Relaxed crystal structures

Li3CoSn2O8 (P-1), relaxed in r2SCAN:
{"group": "P-1", "cell": {"a": 5.939, "b": 5.956, "c": 5.966, "alpha": 62.84, "beta": 60.36, "gamma": 60.35}, "sites": [["Li", "1a", 0, 0, 0], ["Li", "2i", 0.4028, 0.3869, 0.3518], ["Co", "1d", 0.5, 0, 0], ["Sn", "1b", 0, 0, 0.5], ["Sn", "1c", 0, 0.5, 0], ["O", "2i", 0.2138, 0.7485, 0.7594], ["O", "2i", 0.2577, 0.2357, 0.2331], ["O", "2i", 0.2645, 0.7905, 0.2225], ["O", "2i", 0.2876, 0.2064, 0.7959]]}

Li4NiSn4O12 (C2/m), relaxed in r2SCAN:
{"group": "C2/m", "cell": {"a": 10.699, "b": 18.128, "c": 6.112, "beta": 126.61}, "sites": [["Sn", "2a", 0, 0, 0], ["Sn", "2c", 0, 0, 0.5], ["Sn", "4g", 0, 0.3256, 0], ["Li", "4h", 0, 0.3124, 0.5], ["Sn", "8j", 0.2669, 0.0898, 0.0404], ["Ni", "4e", 0.25, 0.25, 0], ["Li", "4i", 0.6133, 0, 0.336], ["Li", "8j", 0.6183, 0.3254, 0.3633], ["O", "4i", 0.2423, 0, 0.2356], ["O", "8j", 0.2474, 0.3268, 0.2118], ["O", "4i", 0.2381, 0, 0.7794], ["O", "8j", 0.2441, 0.3233, 0.771], ["O", "8j", 0.012, 0.0767, 0.7648], ["O", "8j", 0.0318, 0.2515, 0.789], ["O", "8j", 0.0035, 0.4088, 0.7681]]}

La10Mg4Sn5O30 (P-1), relaxed in r2SCAN:
{"group": "P-1", "cell": {"a": 9.674, "b": 9.9, "c": 8.138, "alpha": 66.52, "beta": 65.67, "gamma": 81.57}, "sites": [["Mg", "2i", 0.4061, 0.8023, 0.3901], ["Mg", "2i", 0.1963, 0.3968, 0.198], ["Sn", "1b", 0, 0, 0.5], ["Sn", "2i", 0.4112, 0.795, 0.9054], ["Sn", "2i", 0.1962, 0.4067, 0.6972], ["La", "2i", 0.2604, 0.0948, 0.0452], ["La", "2i", 0.7009, 0.895, 0.4534], ["La", "2i", 0.1128, 0.7134, 0.8337], ["La", "2i", 0.5081, 0.5128, 0.2432], ["La", "2i", 0.9002, 0.3064, 0.6578], ["O", "2i", 0.2211, 0.9184, 0.8806], ["O", "2i", 0.062, 0.2272, 0.9026], ["O", "2i", 0.0148, 0.9338, 0.2901], ["O", "2i", 0.6179, 0.7191, 0.2833], ["O", "2i", 0.0079, 0.522, 0.6782], ["O", "2i", 0.3895, 0.2904, 0.0933], ["O", "2i", 0.7901, 0.0917, 0.501], ["O", "2i", 0.5087, 0.0004, 0.3014], ["O", "2i", 0.9063, 0.8018, 0.7163], ["O", "2i", 0.3007, 0.5993, 0.0983], ["O", "2i", 0.6771, 0.407, 0.5044], ["O", "2i", 0.4274, 0.741, 0.6746], ["O", "2i", 0.8085, 0.5337, 0.0834], ["O", "2i", 0.2142, 0.3471, 0.4703], ["O", "2i", 0.635, 0.1476, 0.8606]]}

Na3LiNiSn4O12 (P2/m), relaxed in r2SCAN:
{"group": "P2/m", "cell": {"a": 5.316, "b": 9.153, "c": 5.9, "beta": 108.92}, "sites": [["Li", "1b", 0, 0.5, 0], ["Ni", "1d", 0.5, 0, 0], ["Sn", "2i", 0, 0.1683, 0], ["Sn", "2j", 0.5, 0.3354, 0], ["Na", "1h", 0.5, 0.5, 0.5], ["Na", "2k", 0, 0.3097, 0.5], ["O", "2m", 0.2553, 0, 0.1712], ["O", "4o", 0.7207, 0.1541, 0.1834], ["O", "2n", 0.7209, 0.5, 0.216], ["O", "4o", 0.2381, 0.3292, 0.194]]}

Li4NiSn4O12 (I212121), relaxed in r2SCAN:
{"group": "I2_12_12_1", "cell": {"a": 6.125, "b": 18.115, "c": 8.645}, "sites": [["Sn", "4b", 0.25, 0.7532, 0], ["Sn", "4b", 0.25, 0.0758, 0], ["Li", "4b", 0.25, 0.4352, 0], ["Ni", "4a", 0.504, 0, 0.25], ["Sn", "8d", 0.5186, 0.8396, 0.2641], ["Li", "4c", 0, 0.25, 0.1117], ["Li", "8d", 0.5139, 0.0743, 0.6166], ["O", "8d", 0.2734, 0.7519, 0.2384], ["O", "8d", 0.2834, 0.0767, 0.2448], ["O", "8d", 0.72, 0.0735, 0.2494], ["O", "8d", 0.5056, 0.8266, 0.012], ["O", "8d", 0.4943, 0.0019, 0.033], ["O", "8d", 0.4862, 0.159, 0.0066]]}

Li4NiSn4O12 (P21), relaxed in r2SCAN:
{"group": "P2_1", "cell": {"a": 9.131, "b": 5.025, "c": 9.973, "beta": 89.37}, "sites": [["Sn", "2a", 0.0959, 0.98, 0.8789], ["Ni", "2a", 0.4174, 0.9943, 0.8837], ["Sn", "2a", 0.7428, 0.9927, 0.8959], ["Li", "2a", 0.2488, -0.0079, 0.58], ["Sn", "2a", 0.5723, 0.0175, 0.6093], ["Sn", "2a", 0.921, -0.0094, 0.6035], ["O", "2a", 0.08, 0.716, 0.0397], ["O", "2a", 0.4321, 0.7127, 0.033], ["O", "2a", 0.737, 0.6924, 0.0359], ["O", "2a", 0.2567, 0.306, 0.4701], ["O", "2a", 0.584, 0.2753, 0.4587], ["O", "2a", 0.9162, 0.2422, 0.4468], ["O", "2a", 0.0745, 0.2082, 0.712], ["O", "2a", 0.4158, 0.2066, 0.7337], ["O", "2a", 0.7534, 0.2002, 0.7158], ["O", "2a", 0.2763, 0.7735, 0.8138], ["O", "2a", 0.5675, 0.8113, 0.8004], ["O", "2a", 0.9139, 0.7868, 0.8006], ["Li", "2a", 0.0878, 0.9293, 0.2238], ["Li", "2a", 0.5323, 0.9965, 0.1551], ["Li", "2a", 0.762, 0.9839, 0.3387]]}

SnO2 (Fd-3m), relaxed in r2SCAN:
{"group": "Fd-3m", "origin": 2, "cell": {"a": 8.927}, "sites": [["Sn", "16d", 0.5, 0.5, 0.5], ["O", "32e", 0.2664, 0.2664, 0.2664]]}

Li4NiSn4O12 (Pc), relaxed in r2SCAN:
{"group": "Pn", "cell": {"a": 5.006, "b": 10.002, "c": 9.115, "beta": 89.77}, "sites": [["Sn", "2a", 0.98, 0.8785, 0.096], ["Ni", "2a", 0.984, 0.8868, 0.4178], ["Sn", "2a", 0.9904, 0.8965, 0.7483], ["Li", "2a", 0.9892, 0.5787, 0.2464], ["Sn", "2a", -0.0001, 0.6138, 0.5711], ["Sn", "2a", 0.999, 0.6015, 0.9205], ["O", "2a", 0.2213, 0.9633, 0.9244], ["O", "2a", 0.2075, 0.9618, 0.5705], ["O", "2a", 0.1905, 0.9634, 0.2635], ["O", "2a", 0.7997, 0.5322, 0.7442], ["O", "2a", 0.7529, 0.552, 0.4119], ["O", "2a", 0.7483, 0.5441, 0.0803], ["O", "2a", 0.2121, 0.713, 0.0736], ["O", "2a", 0.189, 0.7327, 0.414], ["O", "2a", 0.1977, 0.7167, 0.7502], ["O", "2a", 0.7635, 0.8176, 0.2739], ["O", "2a", 0.7962, 0.808, 0.5699], ["O", "2a", 0.7908, 0.7953, 0.9167], ["Li", "2a", 0.4303, 0.783, 0.9104], ["Li", "2a", 0.4932, 0.8325, 0.4506], ["Li", "2a", 0.4868, 0.6539, 0.2224]]}
